Relaxed structures from a DFT study of interstitial H at the 1/2⟨111⟩ 71° mixed dislocation in Mo (Im-3m)

They can include metastable forms and reference structures, such as a clean host or a free molecule. Learned potentials proposed many of the starting structures, and made any amorphous part.

The defect in the dipole's cell (HMo609), relaxed in PBEsol with the first 420 atoms held:
610
Lattice="37.2058 0 -0.4518 1.2365 31.0146 0.4354 0 0 8.1315" pbc="T T T"
Mo 36.503 13.11 -0.17
Mo 28.993 4.07 -0.117
Mo 36.82 4.25 -0.085
Mo 21.181 4.267 -0.144
Mo 25.13 6.333 -0.12
Mo 32.86 6.316 -0.112
Mo 17.371 6.608 -0.111
Mo 28.992 8.49 -0.117
Mo 36.648 8.634 -0.127
Mo 21.357 8.67 -0.1
Mo 32.789 10.741 -0.128
Mo 25.204 10.775 -0.101
Mo 21.506 13.174 -0.055
Mo 13.905 9.036 0.001
Mo 17.725 11.089 -0.047
Mo 14.124 13.567 0.037
Mo 17.855 15.637 0.018
Mo 10.41 11.468 0.111
Mo 10.399 15.875 0.106
Mo 6.924 9.01 0.228
Mo 6.688 13.537 0.182
Mo 2.95 15.581 0.2
Mo 22.271 30.952 0.219
Mo 3.434 6.584 0.337
Mo 3.089 11.046 0.273
Mo 3.693 2.279 0.429
Mo 7.634 4.643 0.438
Mo 38.205 30.953 0.424
Mo 7.77 0.3 0.521
Mo 15.705 0.194 0.643
Mo 11.747 2.535 0.604
Mo 19.779 2.158 0.719
Mo 15.888 4.507 0.737
Mo 11.963 6.821 0.708
Mo 35.569 2.031 0.842
Mo 31.592 4.093 0.797
Mo 23.794 4.17 0.767
Mo 27.705 6.286 0.785
Mo 35.445 6.386 0.794
Mo 19.969 6.503 0.786
Mo 31.546 8.502 0.784
Mo 23.896 8.584 0.795
Mo 16.336 8.886 0.841
Mo 27.727 10.72 0.792
Mo 35.31 10.815 0.764
Mo 20.198 10.967 0.831
Mo 23.987 13.062 0.827
Mo 16.582 13.432 0.902
Mo 20.321 15.509 0.894
Mo 5.072 28.987 0.946
Mo 9.275 9.206 1.041
Mo 12.848 11.391 0.952
Mo 9.16 13.642 1.036
Mo 12.898 15.846 0.98
Mo 16.654 17.957 0.961
Mo 9.136 18.08 1.014
Mo 5.331 20.204 1.024
Mo 12.914 20.298 0.997
Mo 16.745 22.435 0.993
Mo 9.094 22.517 1.004
Mo 5.196 24.632 0.994
Mo 12.935 24.733 1.003
Mo 16.847 26.849 1.021
Mo 9.049 26.926 0.991
Mo 12.955 29.146 1.013
Mo 5.542 11.198 1.137
Mo 5.418 15.718 1.07
Mo 20.862 28.861 1.069
Mo 6.079 6.699 1.244
Mo 1.978 8.735 1.219
Mo 1.771 13.242 1.159
Mo 2.253 4.361 1.279
Mo 2.436 0.066 1.365
Mo 6.379 2.417 1.367
Mo 10.411 0.344 1.469
Mo 10.405 4.759 1.465
Mo 18.37 0.067 1.57
Mo 22.428 2.039 1.639
Mo 14.434 2.425 1.569
Mo 26.396 4.1 1.68
Mo 34.199 4.157 1.712
Mo 18.549 4.379 1.656
Mo 30.28 6.28 1.691
Mo 22.553 6.41 1.687
Mo 14.726 6.717 1.691
Mo 26.442 8.519 1.693
Mo 34.1 8.553 1.686
Mo 18.83 8.77 1.719
Mo 30.258 10.707 1.687
Mo 22.694 10.862 1.719
Mo 26.483 12.975 1.71
Mo 34.012 13.005 1.66
Mo 15.277 11.234 1.798
Mo 19.039 13.299 1.776
Mo 22.786 15.382 1.77
Mo 19.135 17.845 1.843
Mo 11.562 9.219 1.891
Mo 11.65 13.653 1.893
Mo 7.902 15.827 1.942
Mo 15.384 15.757 1.855
Mo 11.649 18.09 1.903
Mo 15.437 20.244 1.889
Mo 7.852 20.278 1.916
Mo 19.283 22.349 1.888
Mo 3.993 22.384 1.915
Mo 11.648 22.529 1.905
Mo 7.78 24.703 1.9
Mo 15.511 24.686 1.909
Mo 3.821 26.769 1.873
Mo 19.46 26.752 1.932
Mo 11.648 26.949 1.905
Mo 7.714 29.086 1.871
Mo 15.577 29.082 1.937
Mo 7.973 11.368 1.982
Mo 4.231 13.387 2.03
Mo 4.138 17.908 1.959
Mo 0.83 6.478 2.149
Mo 4.482 8.855 2.097
Mo 0.609 10.919 2.105
Mo 1.02 2.149 2.216
Mo 4.919 4.491 2.198
Mo 8.834 6.815 2.218
Mo 5.109 0.192 2.293
Mo 9.07 2.532 2.331
Mo 13.05 0.301 2.416
Mo 17.114 2.289 2.507
Mo 13.177 4.653 2.495
Mo 36.503 13.11 2.54
Mo 28.993 4.07 2.593
Mo 36.82 4.25 2.625
Mo 21.181 4.267 2.567
Mo 25.13 6.333 2.59
Mo 32.86 6.316 2.599
Mo 17.371 6.608 2.6
Mo 28.992 8.49 2.594
Mo 36.648 8.634 2.584
Mo 21.357 8.67 2.61
Mo 32.789 10.741 2.583
Mo 25.204 10.775 2.61
Mo 13.905 9.036 2.712
Mo 17.725 11.089 2.663
Mo 21.506 13.174 2.656
Mo 14.124 13.567 2.748
Mo 17.855 15.637 2.729
Mo 2.414 28.87 2.735
Mo 10.41 11.467 2.822
Mo 10.399 15.875 2.816
Mo 6.629 18.014 2.839
Mo 14.158 18.044 2.789
Mo 17.947 20.157 2.78
Mo 10.383 20.311 2.812
Mo 6.541 22.465 2.813
Mo 14.199 22.5 2.805
Mo 18.088 24.609 2.811
Mo 10.36 24.739 2.807
Mo 6.441 26.862 2.786
Mo 14.244 26.919 2.819
Mo 10.339 29.147 2.796
Mo 6.924 9.01 2.939
Mo 6.688 13.537 2.893
Mo 2.95 15.581 2.911
Mo 18.212 28.98 2.86
Mo 22.271 30.952 2.93
Mo 3.434 6.584 3.047
Mo 3.089 11.046 2.983
Mo 3.693 2.279 3.139
Mo 7.634 4.643 3.148
Mo 38.205 30.953 3.135
Mo 7.77 0.3 3.232
Mo 11.747 2.535 3.315
Mo 15.705 0.194 3.353
Mo 19.779 2.158 3.43
Mo 15.888 4.507 3.448
Mo 11.963 6.821 3.419
Mo 31.592 4.093 3.508
Mo 23.794 4.17 3.477
Mo 27.705 6.286 3.495
Mo 35.445 6.386 3.505
Mo 19.969 6.503 3.497
Mo 31.546 8.502 3.495
Mo 23.896 8.584 3.505
Mo 27.727 10.72 3.502
Mo 35.31 10.815 3.475
Mo 20.198 10.967 3.542
Mo 23.987 13.062 3.537
Mo 35.569 2.031 3.553
Mo 16.336 8.886 3.552
Mo 16.582 13.432 3.612
Mo 20.321 15.509 3.605
Mo 12.848 11.391 3.662
Mo 9.16 13.642 3.746
Mo 12.898 15.846 3.691
Mo 16.654 17.957 3.672
Mo 9.136 18.08 3.725
Mo 5.331 20.204 3.735
Mo 12.914 20.298 3.707
Mo 16.745 22.435 3.704
Mo 9.094 22.517 3.714
Mo 5.196 24.632 3.704
Mo 12.935 24.733 3.714
Mo 16.847 26.849 3.732
Mo 9.049 26.926 3.701
Mo 5.072 28.987 3.657
Mo 12.955 29.146 3.724
Mo 9.274 9.205 3.752
Mo 5.542 11.198 3.848
Mo 5.418 15.718 3.78
Mo 20.862 28.861 3.78
Mo 1.978 8.735 3.929
Mo 1.771 13.242 3.869
Mo 2.253 4.361 3.99
Mo 6.079 6.699 3.954
Mo 2.436 0.066 4.075
Mo 6.379 2.417 4.078
Mo 10.411 0.344 4.179
Mo 10.405 4.759 4.176
Mo 18.37 0.067 4.28
Mo 22.428 2.039 4.349
Mo 14.434 2.425 4.279
Mo 26.396 4.1 4.39
Mo 34.199 4.157 4.423
Mo 18.549 4.379 4.367
Mo 30.28 6.28 4.402
Mo 22.553 6.41 4.398
Mo 14.726 6.717 4.402
Mo 26.442 8.519 4.404
Mo 34.1 8.553 4.396
Mo 18.83 8.77 4.429
Mo 30.258 10.707 4.397
Mo 22.694 10.862 4.429
Mo 26.483 12.975 4.42
Mo 34.012 13.005 4.37
Mo 15.277 11.234 4.509
Mo 19.039 13.299 4.487
Mo 22.786 15.382 4.48
Mo 11.562 9.219 4.602
Mo 11.65 13.653 4.603
Mo 15.384 15.757 4.565
Mo 19.135 17.845 4.553
Mo 11.649 18.09 4.613
Mo 15.437 20.244 4.6
Mo 7.852 20.278 4.627
Mo 19.283 22.349 4.599
Mo 3.993 22.384 4.626
Mo 11.648 22.529 4.616
Mo 7.78 24.703 4.61
Mo 15.511 24.686 4.619
Mo 3.821 26.769 4.584
Mo 19.46 26.752 4.642
Mo 11.648 26.949 4.616
Mo 7.714 29.086 4.581
Mo 15.577 29.082 4.647
Mo 7.973 11.368 4.693
Mo 4.231 13.387 4.741
Mo 7.902 15.827 4.653
Mo 4.138 17.908 4.669
Mo 4.482 8.855 4.808
Mo 0.609 10.919 4.816
Mo 1.02 2.149 4.926
Mo 4.919 4.491 4.909
Mo 0.83 6.478 4.86
Mo 8.834 6.815 4.928
Mo 5.109 0.192 5.004
Mo 9.07 2.532 5.041
Mo 13.05 0.301 5.126
Mo 17.114 2.289 5.218
Mo 13.177 4.653 5.205
Mo 28.993 4.07 5.304
Mo 36.82 4.25 5.336
Mo 21.181 4.267 5.277
Mo 25.13 6.333 5.301
Mo 32.86 6.316 5.309
Mo 17.371 6.608 5.31
Mo 28.992 8.49 5.304
Mo 36.648 8.634 5.294
Mo 21.357 8.67 5.321
Mo 32.788 10.741 5.293
Mo 25.204 10.775 5.32
Mo 36.503 13.11 5.251
Mo 13.905 9.036 5.422
Mo 17.725 11.089 5.374
Mo 21.506 13.174 5.366
Mo 17.855 15.637 5.439
Mo 2.414 28.87 5.445
Mo 10.41 11.467 5.532
Mo 14.124 13.567 5.459
Mo 10.399 15.875 5.527
Mo 14.158 18.044 5.5
Mo 17.947 20.157 5.49
Mo 10.383 20.311 5.522
Mo 6.541 22.465 5.524
Mo 14.199 22.5 5.516
Mo 18.088 24.609 5.522
Mo 10.36 24.739 5.518
Mo 6.441 26.862 5.497
Mo 14.244 26.919 5.529
Mo 10.339 29.147 5.507
Mo 6.924 9.01 5.649
Mo 6.688 13.537 5.603
Mo 2.95 15.581 5.621
Mo 6.629 18.014 5.55
Mo 18.212 28.98 5.57
Mo 22.271 30.952 5.64
Mo 3.089 11.046 5.694
Mo 3.693 2.279 5.85
Mo 3.434 6.584 5.758
Mo 38.205 30.953 5.845
Mo 7.77 0.3 5.942
Mo 7.634 4.642 5.859
Mo 11.747 2.535 6.025
Mo 15.705 0.194 6.064
Mo 19.779 2.158 6.14
Mo 11.963 6.821 6.129
Mo 31.592 4.093 6.218
Mo 23.794 4.17 6.188
Mo 15.888 4.507 6.158
Mo 27.705 6.286 6.206
Mo 35.445 6.386 6.215
Mo 19.969 6.503 6.207
Mo 31.546 8.502 6.205
Mo 23.896 8.584 6.216
Mo 27.727 10.72 6.213
Mo 35.31 10.815 6.185
Mo 23.987 13.062 6.248
Mo 35.569 2.031 6.263
Mo 16.336 8.886 6.262
Mo 20.198 10.967 6.252
Mo 16.582 13.432 6.323
Mo 20.321 15.509 6.315
Mo 12.848 11.39 6.373
Mo 12.898 15.846 6.401
Mo 16.654 17.957 6.382
Mo 9.136 18.08 6.435
Mo 5.331 20.204 6.445
Mo 12.914 20.298 6.418
Mo 16.745 22.435 6.415
Mo 9.094 22.517 6.425
Mo 5.196 24.632 6.415
Mo 12.935 24.733 6.424
Mo 16.847 26.849 6.442
Mo 9.049 26.926 6.412
Mo 5.072 28.987 6.367
Mo 12.955 29.146 6.434
Mo 9.274 9.206 6.463
Mo 9.16 13.642 6.457
Mo 5.418 15.718 6.491
Mo 20.862 28.861 6.49
Mo 1.978 8.735 6.64
Mo 5.542 11.198 6.558
Mo 1.771 13.242 6.58
Mo 2.253 4.361 6.7
Mo 6.079 6.699 6.665
Mo 2.436 0.066 6.786
Mo 6.379 2.417 6.789
Mo 10.411 0.344 6.89
Mo 10.405 4.758 6.887
Mo 18.37 0.067 6.991
Mo 14.434 2.425 6.99
Mo 22.428 2.039 7.06
Mo 26.396 4.1 7.101
Mo 34.199 4.157 7.134
Mo 18.549 4.379 7.078
Mo 30.28 6.28 7.113
Mo 22.553 6.41 7.109
Mo 14.726 6.717 7.113
Mo 26.442 8.519 7.115
Mo 34.1 8.553 7.107
Mo 18.83 8.77 7.14
Mo 30.258 10.707 7.108
Mo 22.694 10.862 7.14
Mo 26.483 12.975 7.131
Mo 34.012 13.005 7.081
Mo 15.277 11.234 7.22
Mo 19.039 13.299 7.198
Mo 22.786 15.382 7.191
Mo 11.562 9.219 7.313
Mo 11.65 13.653 7.314
Mo 15.384 15.757 7.276
Mo 19.135 17.845 7.264
Mo 11.649 18.09 7.324
Mo 15.437 20.244 7.311
Mo 7.852 20.278 7.338
Mo 19.283 22.349 7.31
Mo 3.993 22.384 7.337
Mo 11.648 22.529 7.327
Mo 7.78 24.703 7.321
Mo 15.511 24.686 7.33
Mo 3.821 26.769 7.295
Mo 11.648 26.949 7.327
Mo 7.714 29.086 7.292
Mo 7.973 11.368 7.404
Mo 7.902 15.827 7.364
Mo 4.138 17.908 7.38
Mo 19.46 26.752 7.353
Mo 15.577 29.082 7.358
Mo 4.482 8.855 7.519
Mo 0.609 10.919 7.527
Mo 4.231 13.387 7.452
Mo 1.02 2.149 7.637
Mo 4.919 4.491 7.62
Mo 0.83 6.478 7.571
Mo 8.834 6.815 7.639
Mo 5.109 0.192 7.715
Mo 13.05 0.301 7.837
Mo 9.07 2.532 7.752
Mo 17.114 2.289 7.929
Mo 13.177 4.653 7.916
Mo 14.158 18.044 8.211
Mo 17.947 20.157 8.201
Mo 10.383 20.311 8.233
Mo 6.541 22.465 8.235
Mo 14.199 22.5 8.227
Mo 18.088 24.609 8.233
Mo 10.36 24.739 8.229
Mo 6.441 26.862 8.208
Mo 14.244 26.919 8.24
Mo 2.414 28.87 8.156
Mo 10.339 29.147 8.218
Mo 6.629 18.014 8.261
Mo 18.212 28.98 8.281
Mo 32.739 15.189 -0.154
Mo 25.064 1.938 -0.149
Mo 32.926 1.933 -0.083
Mo 28.991 12.928 -0.114
Mo 25.256 15.262 -0.066
Mo 21.602 17.72 0.013
Mo 25.364 19.785 -0.007
Mo 21.809 22.248 0.072
Mo 25.905 24.304 0.102
Mo 22.09 26.641 0.133
Mo 26.203 28.599 0.218
Mo 30.231 26.256 0.319
Mo 30.23 30.675 0.319
Mo 34.261 28.602 0.42
Mo 34.565 24.32 0.543
Mo 35.223 15.299 0.719
Mo 35.102 19.818 0.652
Mo 31.368 21.813 0.743
Mo 27.685 1.874 0.775
Mo 31.505 12.937 0.774
Mo 27.742 15.171 0.809
Mo 31.482 17.372 0.755
Mo 27.793 19.629 0.84
Mo 24.059 17.587 0.888
Mo 24.304 22.133 0.95
Mo 20.442 20.051 0.958
Mo 1.459 22.283 1.021
Mo 20.671 24.515 1.003
Mo 1.184 26.658 0.96
Mo 1.666 17.776 1.082
Mo 28.664 24.193 1.072
Mo 24.747 26.515 1.053
Mo 24.935 30.827 1.145
Mo 28.893 28.484 1.183
Mo 32.871 30.719 1.267
Mo 33.006 26.378 1.35
Mo 36.949 28.74 1.359
Mo 37.554 19.972 1.516
Mo 37.21 24.435 1.451
Mo 37.692 15.436 1.589
Mo 33.955 17.478 1.608
Mo 33.721 22.007 1.556
Mo 30.301 1.872 1.702
Mo 30.241 15.142 1.683
Mo 30.233 19.545 1.679
Mo 26.517 17.451 1.752
Mo 22.916 19.929 1.837
Mo 26.738 21.986 1.795
Mo 23.265 24.411 1.901
Mo 27.459 26.371 2
Mo 23.525 28.732 1.992
Mo 27.591 30.719 2.083
Mo 31.569 28.486 2.167
Mo 35.532 30.827 2.205
Mo 31.811 24.2 2.281
Mo 35.725 26.529 2.298
Mo 36.162 22.163 2.401
Mo 36.413 17.63 2.469
Mo 32.671 19.647 2.516
Mo 25.064 1.938 2.561
Mo 32.926 1.933 2.628
Mo 28.991 12.928 2.596
Mo 32.739 15.189 2.557
Mo 25.257 15.262 2.644
Mo 28.991 17.362 2.607
Mo 29.086 21.802 2.615
Mo 21.602 17.72 2.723
Mo 25.365 19.786 2.703
Mo 2.827 20.099 2.846
Mo 21.809 22.248 2.782
Mo 25.907 24.303 2.809
Mo 2.606 24.541 2.801
Mo 22.089 26.641 2.843
Mo 26.205 28.597 2.929
Mo 30.233 26.256 3.03
Mo 30.23 30.675 3.03
Mo 34.263 28.605 3.131
Mo 34.566 24.321 3.251
Mo 35.223 15.299 3.43
Mo 35.102 19.817 3.361
Mo 31.381 21.794 3.449
Mo 27.685 1.874 3.485
Mo 31.504 12.937 3.485
Mo 27.742 15.171 3.519
Mo 31.483 17.372 3.465
Mo 24.059 17.586 3.598
Mo 27.793 19.628 3.55
Mo 20.443 20.052 3.669
Mo 24.303 22.134 3.66
Mo 1.459 22.283 3.732
Mo 20.671 24.515 3.714
Mo 1.183 26.658 3.671
Mo 1.666 17.775 3.793
Mo 28.625 24.192 3.767
Mo 24.749 26.515 3.761
Mo 28.892 28.483 3.893
Mo 24.935 30.827 3.855
Mo 32.87 30.719 3.977
Mo 33.015 26.389 4.054
Mo 36.949 28.741 4.07
Mo 37.554 19.971 4.226
Mo 37.21 24.435 4.161
Mo 37.692 15.437 4.299
Mo 33.956 17.477 4.317
Mo 33.725 22.003 4.27
Mo 30.301 1.873 4.413
Mo 30.241 15.142 4.393
Mo 30.233 19.541 4.387
Mo 26.517 17.452 4.462
Mo 22.915 19.929 4.547
Mo 26.733 21.982 4.503
Mo 23.265 24.412 4.611
Mo 27.456 26.371 4.713
Mo 23.525 28.732 4.702
Mo 27.591 30.718 4.793
Mo 31.569 28.487 4.877
Mo 35.532 30.827 4.917
Mo 31.861 24.203 4.973
Mo 35.724 26.529 5.01
Mo 36.164 22.163 5.111
Mo 36.412 17.63 5.18
Mo 32.674 19.643 5.228
Mo 25.064 1.938 5.272
Mo 32.926 1.933 5.339
Mo 28.991 12.928 5.307
Mo 32.739 15.19 5.268
Mo 28.99 17.363 5.318
Mo 29.077 21.787 5.317
Mo 25.256 15.262 5.355
Mo 21.602 17.72 5.434
Mo 25.363 19.785 5.413
Mo 21.809 22.248 5.493
Mo 25.899 24.305 5.521
Mo 2.606 24.541 5.512
Mo 2.827 20.099 5.556
Mo 22.09 26.64 5.554
Mo 26.204 28.599 5.639
Mo 30.233 26.267 5.74
Mo 30.23 30.675 5.74
H 30.253 23.356 5.792
Mo 34.262 28.605 5.842
Mo 34.571 24.322 5.962
Mo 35.223 15.299 6.141
Mo 35.104 19.816 6.073
Mo 27.685 1.874 6.196
Mo 31.504 12.937 6.195
Mo 27.742 15.171 6.23
Mo 31.483 17.372 6.175
Mo 31.385 21.782 6.175
Mo 24.059 17.586 6.309
Mo 27.793 19.628 6.259
Mo 20.443 20.051 6.379
Mo 24.302 22.134 6.371
Mo 1.459 22.283 6.442
Mo 20.67 24.515 6.424
Mo 1.183 26.658 6.381
Mo 1.666 17.775 6.503
Mo 28.598 24.199 6.512
Mo 24.748 26.516 6.473
Mo 28.894 28.485 6.604
Mo 24.935 30.827 6.566
Mo 32.87 30.718 6.688
Mo 33.009 26.377 6.77
Mo 36.949 28.74 6.781
Mo 37.555 19.971 6.937
Mo 37.21 24.436 6.873
Mo 37.692 15.437 7.01
Mo 33.955 17.478 7.029
Mo 33.73 22.003 6.982
Mo 30.301 1.872 7.124
Mo 30.241 15.142 7.104
Mo 30.232 19.541 7.103
Mo 26.516 17.451 7.174
Mo 26.733 21.982 7.212
Mo 22.915 19.929 7.258
Mo 23.265 24.412 7.323
Mo 27.45 26.383 7.429
Mo 23.525 28.733 7.413
Mo 27.591 30.719 7.503
Mo 31.57 28.485 7.588
Mo 35.532 30.827 7.627
Mo 31.845 24.196 7.714
Mo 35.723 26.529 7.721
Mo 36.165 22.163 7.822
Mo 36.412 17.629 7.891
Mo 32.673 19.643 7.94
Mo 28.99 17.363 8.028
Mo 29.073 21.784 8.04
Mo 2.606 24.541 8.222
Mo 2.828 20.099 8.267
